Relaxed structures: Fm-3m KCl(110) on Fd-3m La2Hf2O7(110)

3 cells of KCl(110) on 1 of La2Hf2O7(110), with [1-1-2] along [1-10]; the film is strained by −0.7% and −0.7% in the plane and +0.6% along its normal. The learned potential PET-MAD placed the film on the substrate, for up to three pairs of terminations. DFT then relaxed up to 6 Å on each side of the interface, with the rest of the substrate held and the rest of the film rigid, and the same atoms of each slab alone.

The interface (27 Cl, 20 Hf, 27 K, 20 La and 70 O atoms), relaxed in r2SCAN+rVV10:
164
Lattice="7.5917 0 0 0 10.7363 0 0 0 51.84" pbc="T T F"
O 1.687 8.109 6.79
O 5.905 8.106 6.795
La 3.79 9.571 7
Hf 7.59 9.229 7.134
O 6.118 0.011 7.349
O 1.476 0.012 7.351
O 3.797 0.723 8.629
La 1.924 6.697 8.762
La 5.668 6.697 8.761
O 3.793 8.301 8.817
O 0 2.124 8.882
O 3.796 5.185 8.871
O 0.001 5.505 8.899
O 0.002 8.545 8.946
Hf 1.805 1.203 8.952
Hf 5.788 1.2 8.952
O 2.256 2.701 10.317
O 5.335 2.703 10.314
O 1.581 10.7 10.453
O 6.01 10.699 10.456
La 7.59 4.045 10.617
Hf 3.795 4.097 10.642
Hf 0 9.323 10.844
La 3.795 9.255 10.858
O 2.236 5.364 11.139
O 5.355 5.362 11.141
O 1.579 8.074 11.13
O 6.014 8.072 11.127
O 3.796 0 12.663
La 1.898 1.342 12.663
La 5.694 1.342 12.663
O 0 2.684 12.663
O 3.796 3.165 12.663
O 0 5.849 12.663
Hf 1.898 6.71 12.663
Hf 5.694 6.71 12.663
O 3.796 7.572 12.663
O 0 10.256 12.663
O 2.238 5.368 14.221
O 5.354 5.368 14.221
O 1.558 8.052 14.221
O 6.034 8.052 14.221
La 0 4.026 14.561
Hf 3.796 4.026 14.561
Hf 0 9.394 14.561
La 3.796 9.394 14.561
O 1.558 0 14.901
O 6.034 0 14.901
O 2.238 2.684 14.901
O 5.354 2.684 14.901
O 3.796 0.481 16.459
Hf 1.898 1.342 16.459
Hf 5.694 1.342 16.459
O 0 2.203 16.459
O 3.796 4.887 16.459
O 0 5.368 16.459
La 1.898 6.71 16.459
La 5.694 6.71 16.459
O 3.796 8.052 16.459
O 0 8.533 16.459
O 1.558 0 18.017
O 6.034 0 18.017
O 2.238 2.684 18.017
O 5.354 2.684 18.017
La 0 4.026 18.357
Hf 3.796 4.026 18.357
Hf 0 9.394 18.357
La 3.796 9.394 18.357
O 2.238 5.368 18.697
O 5.354 5.368 18.697
O 1.558 8.052 18.697
O 6.034 8.052 18.697
La 5.675 1.417 20.192
O 7.588 5.881 20.231
Hf 1.894 6.677 20.22
O 3.793 7.567 20.249
O 0.018 10.287 20.232
O 3.803 0.027 20.258
La 1.923 1.412 20.274
O 0 2.723 20.309
O 3.8 3.191 20.306
Hf 5.692 6.675 20.262
O 2.212 5.348 21.769
O 5.355 5.368 21.833
O 1.584 8.085 21.758
O 6.019 8.092 21.752
Hf 0.01 9.346 22.054
La 3.852 9.325 22.106
Hf 3.772 4.12 22.336
O 6.054 0.019 22.387
La 0.003 4.018 22.354
O 1.558 0.005 22.474
O 2.257 2.705 22.664
O 5.355 2.758 22.667
Hf 5.795 1.203 23.893
La 1.883 6.836 23.893
O 7.531 8.521 23.947
O 3.849 0.537 24.05
Hf 1.868 1.172 24.036
O 3.701 5.21 24.078
O 0.042 5.449 24.086
O 3.809 8.275 24.149
O 0.029 2.092 24.194
La 5.647 6.649 24.203
O 1.498 10.486 25.447
O 6.089 0.018 25.533
Hf 0.035 9.064 25.871
La 4.019 9.739 25.953
O 1.405 7.631 26.146
O 5.81 8.072 26.148
K 1.11 4.776 26.461
Cl 2.879 2.259 26.581
K 7.34 1.79 26.977
Cl 5.829 4.748 27.032
K 3.627 6.721 27.417
Cl 7.52 9.821 28.32
K 6.954 7.071 29.114
Cl 4.073 9.204 29.055
K 4.462 3.631 29.513
Cl 1.965 5.433 29.489
K 1.959 0.469 29.794
Cl 7.05 2.223 29.879
K 5.798 0.132 31.635
Cl 5.708 5.69 31.621
K 3.191 7.427 31.677
Cl 0.736 9.169 31.822
Cl 3.317 2.073 31.865
K 0.711 3.934 31.877
K 1.992 0.275 33.979
Cl 7.053 2.065 33.979
K 4.522 3.854 33.979
Cl 1.992 5.643 33.979
K 7.053 7.433 33.979
Cl 4.522 9.222 33.979
K 5.788 0.275 36.199
Cl 3.257 2.065 36.199
K 0.727 3.854 36.199
Cl 5.788 5.643 36.199
K 3.257 7.433 36.199
Cl 0.727 9.222 36.199
K 1.992 0.275 38.419
Cl 7.053 2.065 38.419
K 4.522 3.854 38.419
Cl 1.992 5.643 38.419
K 7.053 7.433 38.419
Cl 4.522 9.222 38.419
K 5.788 0.275 40.639
Cl 3.257 2.065 40.639
K 0.727 3.854 40.639
Cl 5.788 5.643 40.639
K 3.257 7.433 40.639
Cl 0.727 9.222 40.639
K 1.997 0.277 42.891
Cl 7.055 2.063 42.882
K 4.528 3.856 42.891
Cl 1.994 5.642 42.882
K 7.058 7.434 42.891
Cl 4.525 9.22 42.882
K 5.788 0.271 44.984
Cl 3.264 2.066 45.036
K 0.727 3.849 44.984
Cl 5.795 5.645 45.036
K 3.257 7.428 44.984
Cl 0.734 9.223 45.036

The strained slab of Fm-3m KCl(110) alone (27 Cl and 27 K atoms), relaxed in r2SCAN+rVV10:
54
Lattice="7.5917 0 0 0 10.7363 0 0 0 30.72" pbc="T T F"
Cl 3.263 2.056 6.529
Cl 5.793 5.632 6.523
Cl 0.731 9.214 6.526
K 5.786 0.26 6.586
K 0.734 3.841 6.586
K 3.26 7.423 6.588
K 1.992 0.269 8.671
Cl 7.055 2.053 8.697
K 4.528 3.849 8.673
Cl 1.994 5.634 8.694
K 7.052 7.42 8.672
Cl 4.521 9.213 8.7
K 5.792 0.266 10.934
Cl 3.259 2.056 10.928
K 0.729 3.841 10.934
Cl 5.79 5.634 10.928
K 3.26 7.425 10.939
Cl 0.724 9.213 10.928
K 1.989 0.268 13.139
Cl 7.05 2.057 13.139
K 4.519 3.847 13.139
Cl 1.989 5.636 13.139
K 7.05 7.425 13.139
Cl 4.519 9.215 13.139
K 5.784 0.268 15.36
Cl 3.254 2.057 15.36
K 0.723 3.847 15.36
Cl 5.784 5.636 15.36
K 3.254 7.425 15.36
Cl 0.723 9.215 15.36
K 1.989 0.268 17.579
Cl 7.05 2.057 17.579
K 4.519 3.847 17.579
Cl 1.989 5.636 17.579
K 7.05 7.425 17.579
Cl 4.519 9.215 17.579
K 5.784 0.268 19.8
Cl 3.254 2.057 19.8
K 0.723 3.847 19.8
Cl 5.784 5.636 19.8
K 3.254 7.425 19.8
Cl 0.723 9.215 19.8
Cl 7.052 2.055 22.042
Cl 1.991 5.634 22.042
Cl 4.522 9.213 22.042
K 1.994 0.269 22.051
K 4.524 3.848 22.051
K 7.055 7.427 22.051
K 5.785 0.263 24.145
K 0.724 3.842 24.145
K 3.254 7.421 24.145
Cl 3.261 2.058 24.197
Cl 5.792 5.637 24.197
Cl 0.731 9.216 24.197
